Relaxed structures from a DFT study of CoCl adsorbed on Co/Si-terminated CoSi2(110)

They can include metastable forms and reference structures, such as a clean host or a free molecule. Learned potentials proposed many of the starting structures, and made any amorphous part.

A slab (ClCo31Si60), relaxed in rev-vdW-DF2 with the first 54 atoms held:
92
Lattice="11.3475 0 0 -3.7825 10.6985 0 0 0 22.5" pbc="T T F"
Co 0 0 6
Si 6.935 0.446 6
Si 9.456 1.337 6
Co 5.043 1.783 6
Si 0.63 2.229 6
Si 3.152 3.12 6
Co -1.261 3.566 6
Si 5.674 4.012 6
Si 8.195 4.904 6
Co 3.783 5.349 6
Si -0.63 5.795 6
Si 1.891 6.687 6
Co -2.522 7.132 6
Si 4.413 7.578 6
Si 6.935 8.47 6
Co 2.522 8.915 6
Si -1.891 9.361 6
Si 0.63 10.253 6
Si 1.261 0.446 7.891
Co 8.195 0.892 7.891
Si 3.783 1.337 7.891
Si 6.304 2.229 7.891
Co 1.891 2.675 7.891
Si 8.826 3.12 7.891
Si 0 4.012 7.891
Co 6.935 4.458 7.891
Si 2.522 4.904 7.891
Si 5.043 5.795 7.891
Co 0.63 6.241 7.891
Si 7.565 6.687 7.891
Si -1.261 7.578 7.891
Co 5.674 8.024 7.891
Si 1.261 8.47 7.891
Si 3.782 9.361 7.891
Co -0.63 9.807 7.891
Si 6.304 10.253 7.891
Co 0 0 9.783
Si 6.935 0.446 9.783
Si 9.456 1.337 9.783
Co 5.043 1.783 9.783
Si 0.63 2.229 9.783
Si 3.152 3.12 9.783
Co -1.261 3.566 9.783
Si 5.674 4.012 9.783
Si 8.195 4.904 9.783
Co 3.783 5.349 9.783
Si -0.63 5.795 9.783
Si 1.891 6.687 9.783
Co -2.522 7.132 9.783
Si 4.413 7.578 9.783
Si 6.935 8.47 9.783
Co 2.522 8.915 9.783
Si -1.891 9.361 9.783
Si 0.63 10.253 9.783
Si 1.189 0.425 11.645
Co 8.21 0.886 11.624
Si 3.841 1.353 11.643
Co 6.924 4.448 11.613
Co 5.686 8.042 11.619
Si 6.308 2.213 11.706
Co 1.905 2.634 11.705
Si 8.831 3.12 11.692
Si -0.012 4.014 11.672
Si 2.541 4.892 11.696
Si 5.038 5.809 11.699
Co 0.636 6.244 11.688
Si 7.565 6.683 11.695
Si -1.273 7.57 11.674
Si 1.267 8.49 11.698
Si 3.776 9.357 11.702
Co -0.651 9.847 11.702
Si 6.332 10.265 11.744
Si 0.542 2.318 13.516
Si 5.714 4.009 13.538
Si 8.126 4.875 13.546
Si -0.7 5.77 13.496
Si 1.952 6.708 13.505
Si -1.901 9.234 13.516
Co 0.049 0.015 13.631
Si 6.994 0.477 13.565
Co 2.465 0.865 13.593
Si 9.393 1.298 13.587
Co 5.019 1.762 13.56
Si 3.201 3.174 13.593
Co 10.053 3.566 13.576
Co 3.798 5.364 13.575
Co 8.798 7.107 13.577
Si 4.481 7.605 13.568
Si 6.866 8.463 13.579
Co 2.538 8.917 13.579
Si 0.691 10.229 13.598
Cl 1.307 0.534 15.635

A slab (ClCo31Si60), relaxed in rev-vdW-DF2 with the first 54 atoms held:
92
Lattice="11.3475 0 0 -3.7825 10.6985 0 0 0 22.5" pbc="T T F"
Co 0 0 6
Si 6.935 0.446 6
Si 9.456 1.337 6
Co 5.043 1.783 6
Si 0.63 2.229 6
Si 3.152 3.12 6
Co -1.261 3.566 6
Si 5.674 4.012 6
Si 8.195 4.904 6
Co 3.783 5.349 6
Si -0.63 5.795 6
Si 1.891 6.687 6
Co -2.522 7.132 6
Si 4.413 7.578 6
Si 6.935 8.47 6
Co 2.522 8.915 6
Si -1.891 9.361 6
Si 0.63 10.253 6
Si 1.261 0.446 7.891
Co 8.195 0.892 7.891
Si 3.783 1.337 7.891
Si 6.304 2.229 7.891
Co 1.891 2.675 7.891
Si 8.826 3.12 7.891
Si 0 4.012 7.891
Co 6.935 4.458 7.891
Si 2.522 4.904 7.891
Si 5.043 5.795 7.891
Co 0.63 6.241 7.891
Si 7.565 6.687 7.891
Si -1.261 7.578 7.891
Co 5.674 8.024 7.891
Si 1.261 8.47 7.891
Si 3.782 9.361 7.891
Co -0.63 9.807 7.891
Si 6.304 10.253 7.891
Co 0 0 9.783
Si 6.935 0.446 9.783
Si 9.456 1.337 9.783
Co 5.043 1.783 9.783
Si 0.63 2.229 9.783
Si 3.152 3.12 9.783
Co -1.261 3.566 9.783
Si 5.674 4.012 9.783
Si 8.195 4.904 9.783
Co 3.783 5.349 9.783
Si -0.63 5.795 9.783
Si 1.891 6.687 9.783
Co -2.522 7.132 9.783
Si 4.413 7.578 9.783
Si 6.935 8.47 9.783
Co 2.522 8.915 9.783
Si -1.891 9.361 9.783
Si 0.63 10.253 9.783
Co 8.209 0.894 11.608
Si -0.061 4 11.644
Co 6.926 4.454 11.621
Si 2.584 4.923 11.638
Co 5.66 7.999 11.616
Si 1.236 0.456 11.7
Si 3.789 1.341 11.679
Si 6.301 2.22 11.694
Co 1.867 2.712 11.696
Si 8.822 3.125 11.703
Si 5.024 5.776 11.734
Co 0.656 6.225 11.742
Si 7.569 6.685 11.7
Si -1.274 7.57 11.696
Si 1.265 8.498 11.668
Si 3.787 9.361 11.691
Co -0.644 9.813 11.678
Si 6.31 10.232 11.699
Si 7.013 0.481 13.549
Si 9.41 1.325 13.548
Si 3.228 3.016 13.534
Si -0.734 5.788 13.539
Si 1.964 6.813 13.529
Si -1.937 9.338 13.514
Si 0.681 10.258 13.508
Co 5.075 1.768 13.577
Si 0.582 2.157 13.616
Co -1.249 3.571 13.555
Si 5.737 4.034 13.57
Co 1.32 4.391 13.568
Si 8.132 4.866 13.564
Co 3.75 5.303 13.6
Co 8.795 7.129 13.581
Si 4.475 7.584 13.582
Si 6.852 8.438 13.57
Co 2.548 8.951 13.563
Co 7.55 10.67 13.576
Cl 2.188 5.385 15.55
